Relaxed structures: BaHfV2O8

Biaxial strain was applied to BaHfV2O8 in the (10-10) plane. Positive strain is tensile. Indices refer to the conventional cell of the ordered crystal (P-3m1). The atoms and the rest of the lattice relaxed, so that the only stress is the imposed one.

BaHfV2O8 (P-3m1), relaxed in BEEF-vdW (VASP):
{"group": "P-3m1", "cell": {"a": 5.688, "c": 7.375}, "sites": [["Ba", "1a", 0, 0, 0], ["Hf", "1b", 0, 0, 0.5], ["O", "2d", "1/3", "2/3", 0.0263], ["O", "6i", 0.1641, 0.3282, 0.3237], ["V", "2d", "1/3", "2/3", 0.2515]]}

BaHfV2O8 (P-3m1), relaxed in LDA (SIESTA):
{"group": "P-3m1", "cell": {"a": 5.543, "c": 7.162}, "sites": [["Ba", "1a", 0, 0, 0], ["Hf", "1b", 0, 0, 0.5], ["O", "2d", "1/3", "2/3", 0.0133], ["O", "6i", 0.1631, 0.3263, 0.3187], ["V", "2d", "1/3", "2/3", 0.2432]]}

BaHfV2O8 (P-3m1), -1% biaxial strain in the (10-10) plane, relaxed in r2SCAN (our DFT code):
{"group": "C2/m", "cell": {"a": 9.807, "b": 5.558, "c": 7.219, "beta": 90.41}, "sites": [["Ba", "2a", 0, 0, 0], ["Hf", "2c", 0, 0, 0.5], ["O", "4i", 0.1627, 0, 0.6823], ["O", "4i", 0.1647, 0.5, 0.0189], ["O", "8j", 0.0842, 0.2464, 0.3217], ["V", "4i", 0.1686, 0.5, 0.2461]]}

BaHfV2O8 (P-3m1), -1% biaxial strain in the (10-10) plane, relaxed in PBEsol (our DFT code):
{"group": "C2/m", "cell": {"a": 9.792, "b": 5.548, "c": 7.144, "beta": 90.47}, "sites": [["Ba", "2a", 0, 0, 0], ["Hf", "2c", 0, 0, 0.5], ["O", "4i", 0.1623, 0, 0.6845], ["O", "4i", 0.1641, 0.5, 0.0137], ["O", "8j", 0.0841, 0.2458, 0.3198], ["V", "4i", 0.1685, 0.5, 0.2434]]}

BaHfV2O8 (P-3m1), -1% biaxial strain in the (10-10) plane, relaxed in BEEF-vdW (VASP):
{"group": "C2/m", "cell": {"a": 9.93, "b": 5.631, "c": 7.302, "beta": 90.39}, "sites": [["Ba", "2a", 0, 0, 0], ["Hf", "2c", 0, 0, 0.5], ["O", "4i", 0.1626, 0, 0.68], ["O", "4i", 0.1648, 0.5, 0.0221], ["O", "8j", 0.0838, 0.2461, 0.3238], ["V", "4i", 0.1684, 0.5, 0.2494]]}

BaHfV2O8 (P-3m1), -1% biaxial strain in the (10-10) plane, relaxed in LDA (SIESTA):
{"group": "C2/m", "cell": {"a": 9.693, "b": 5.488, "c": 7.09, "beta": 90.46}, "sites": [["Ba", "2a", 0, 0, 0], ["Hf", "2c", 0, 0, 0.5], ["O", "4i", 0.1613, 0, 0.6852], ["O", "4i", 0.1643, 0.5, 0.0093], ["O", "8j", 0.0838, 0.2447, 0.3192], ["V", "4i", 0.1687, 0.5, 0.2414]]}

BaHfV2O8 (P-3m1), +1% biaxial strain in the (10-10) plane, relaxed in r2SCAN (our DFT code):
{"group": "C2/m", "cell": {"a": 9.643, "b": 5.671, "c": 7.365, "beta": 90.46}, "sites": [["Ba", "2a", 0, 0, 0], ["Hf", "2c", 0, 0, 0.5], ["O", "4i", 0.1664, 0, 0.3261], ["O", "4i", 0.1693, 0.5, 0.9726], ["O", "8j", 0.0799, 0.2468, 0.6788], ["V", "4i", 0.1648, 0.5, 0.7495]]}

BaHfV2O8 (P-3m1), +1% biaxial strain in the (10-10) plane, relaxed in PBEsol (our DFT code):
{"group": "C2/m", "cell": {"a": 9.621, "b": 5.66, "c": 7.289, "beta": 90.54}, "sites": [["Ba", "2a", 0, 0, 0], ["Hf", "2c", 0, 0, 0.5], ["O", "4i", 0.166, 0, 0.3242], ["O", "4i", 0.1699, 0.5, 0.9778], ["O", "8j", 0.0796, 0.2461, 0.6811], ["V", "4i", 0.1648, 0.5, 0.7524]]}

BaHfV2O8 (P-3m1), +1% biaxial strain in the (10-10) plane, relaxed in BEEF-vdW (VASP):
{"group": "C2/m", "cell": {"a": 9.768, "b": 5.745, "c": 7.45, "beta": 90.46}, "sites": [["Ba", "2a", 0, 0, 0], ["Hf", "2c", 0, 0, 0.5], ["O", "4i", 0.1666, 0, 0.3292], ["O", "4i", 0.1696, 0.5, 0.9693], ["O", "8j", 0.0794, 0.2464, 0.6769], ["V", "4i", 0.1646, 0.5, 0.7462]]}

BaHfV2O8 (P-3m1), +1% biaxial strain in the (10-10) plane, relaxed in LDA (SIESTA):
{"group": "C2/m", "cell": {"a": 9.511, "b": 5.599, "c": 7.233, "beta": 90.52}, "sites": [["Ba", "2a", 0, 0, 0], ["Hf", "2c", 0, 0, 0.5], ["O", "4i", 0.1653, 0, 0.3234], ["O", "4i", 0.1697, 0.5, 0.9823], ["O", "8j", 0.079, 0.2448, 0.682], ["V", "4i", 0.1646, 0.5, 0.7546]]}

BaHfV2O8 (P-3m1), +2% biaxial strain in the (10-10) plane, relaxed in r2SCAN (our DFT code):
{"group": "C2/m", "cell": {"a": 9.56, "b": 5.727, "c": 7.438, "beta": 90.97}, "sites": [["Ba", "2a", 0, 0, 0], ["Hf", "2c", 0, 0, 0.5], ["O", "4i", 0.1696, 0, 0.3329], ["O", "4i", 0.173, 0.5, 0.9679], ["O", "8j", 0.0767, 0.247, 0.6797], ["V", "4i", 0.1624, 0.5, 0.747]]}

BaHfV2O8 (P-3m1), +2% biaxial strain in the (10-10) plane, relaxed in PBEsol (our DFT code):
{"group": "C2/m", "cell": {"a": 9.534, "b": 5.716, "c": 7.362, "beta": 91.22}, "sites": [["Ba", "2a", 0, 0, 0], ["Hf", "2c", 0, 0, 0.5], ["O", "4i", 0.1692, 0, 0.3315], ["O", "4i", 0.1751, 0.5, 0.973], ["O", "8j", 0.0764, 0.2464, 0.6822], ["V", "4i", 0.1629, 0.5, 0.7498]]}

BaHfV2O8 (P-3m1), +2% biaxial strain in the (10-10) plane, relaxed in BEEF-vdW (VASP):
{"group": "C2/m", "cell": {"a": 9.68, "b": 5.802, "c": 7.524, "beta": 90.94}, "sites": [["Ba", "2a", 0, 0, 0], ["Hf", "2c", 0, 0, 0.5], ["O", "4i", 0.1708, 0, 0.3379], ["O", "4i", 0.1739, 0.5, 0.9644], ["O", "8j", 0.0754, 0.2466, 0.6785], ["V", "4i", 0.1618, 0.5, 0.7436]]}

BaHfV2O8 (P-3m1), +2% biaxial strain in the (10-10) plane, relaxed in LDA (SIESTA):
{"group": "C2/m", "cell": {"a": 9.418, "b": 5.654, "c": 7.305, "beta": 91.12}, "sites": [["Ba", "2a", 0, 0, 0], ["Hf", "2c", 0, 0, 0.5], ["O", "4i", 0.1685, 0, 0.33], ["O", "4i", 0.174, 0.5, 0.9778], ["O", "8j", 0.0757, 0.2449, 0.6831], ["V", "4i", 0.1622, 0.5, 0.7523]]}

BaHfV2O8 (P-3m1), +2% biaxial strain in the (10-10) plane, other dimensions held, relaxed in r2SCAN (our DFT code):
{"group": "C2/m", "cell": {"a": 9.724, "b": 5.727, "c": 7.438, "beta": 90.0}, "sites": [["Ba", "2a", 0, 0, 0], ["Hf", "2c", 0, 0, 0.5], ["O", "4i", 0.1668, 0.5, 0.0347], ["O", "4i", 0.167, 0, 0.672], ["O", "8j", 0.0799, 0.2473, 0.3243], ["V", "4i", 0.1638, 0.5, 0.2555]]}

BaHfV2O8 (P-3m1), +2% biaxial strain in the (10-10) plane, other dimensions held, relaxed in PBEsol (our DFT code):
{"group": "C2/m", "cell": {"a": 9.706, "b": 5.716, "c": 7.361, "beta": 90.0}, "sites": [["Ba", "2a", 0, 0, 0], ["Hf", "2c", 0, 0, 0.5], ["O", "4i", 0.1665, 0, 0.6743], ["O", "4i", 0.1668, 0.5, 0.0297], ["O", "8j", 0.0798, 0.2466, 0.3223], ["V", "4i", 0.1639, 0.5, 0.2528]]}

BaHfV2O8 (P-3m1), +2% biaxial strain in the (10-10) plane, other dimensions held, relaxed in BEEF-vdW (VASP):
{"group": "C2/m", "cell": {"a": 9.852, "b": 5.802, "c": 7.524, "beta": 90.0}, "sites": [["Ba", "2a", 0, 0, 0], ["Hf", "2c", 0, 0, 0.5], ["O", "4i", 0.1672, 0, 0.6688], ["O", "4i", 0.1673, 0.5, 0.038], ["O", "8j", 0.0795, 0.2469, 0.3262], ["V", "4i", 0.1637, 0.5, 0.2588]]}

BaHfV2O8 (P-3m1), +2% biaxial strain in the (10-10) plane, other dimensions held, relaxed in LDA (SIESTA):
{"group": "C2/m", "cell": {"a": 9.601, "b": 5.654, "c": 7.305, "beta": 90.0}, "sites": [["Ba", "2a", 0, 0, 0], ["Hf", "2c", 0, 0, 0.5], ["O", "4i", 0.1655, 0, 0.6756], ["O", "4i", 0.1665, 0.5, 0.0253], ["O", "8j", 0.0795, 0.2451, 0.3215], ["V", "4i", 0.1638, 0.5, 0.2507]]}
